Relaxed crystal structures

MgGe(BO3)2 (R-3), relaxed in r2SCAN+U:
{"group": "R-3", "cell": {"a": 4.573, "c": 14.404}, "sites": [["Mg", "3a", 0, 0, 0], ["Ge", "3b", 0, 0, 0.5], ["B", "6c", 0, 0, 0.2419], ["O", "18f", 0.0219, 0.3112, 0.2441]]}

CaSn(BO3)2 (R-3), relaxed in r2SCAN+U:
{"group": "R-3", "cell": {"a": 4.867, "c": 16.103}, "sites": [["Ca", "3a", 0, 0, 0], ["Sn", "3b", 0, 0, 0.5], ["B", "6c", 0, 0, 0.2395], ["O", "18f", 0.0292, 0.2961, 0.2419]]}

MgSn(BO3)2 (R-3), relaxed in r2SCAN+U:
{"group": "R-3", "cell": {"a": 4.715, "c": 14.937}, "sites": [["Mg", "3a", 0, 0, 0], ["Sn", "3b", 0, 0, 0.5], ["B", "6c", 0, 0, 0.248], ["O", "18f", 0.0024, 0.2932, 0.2485]]}
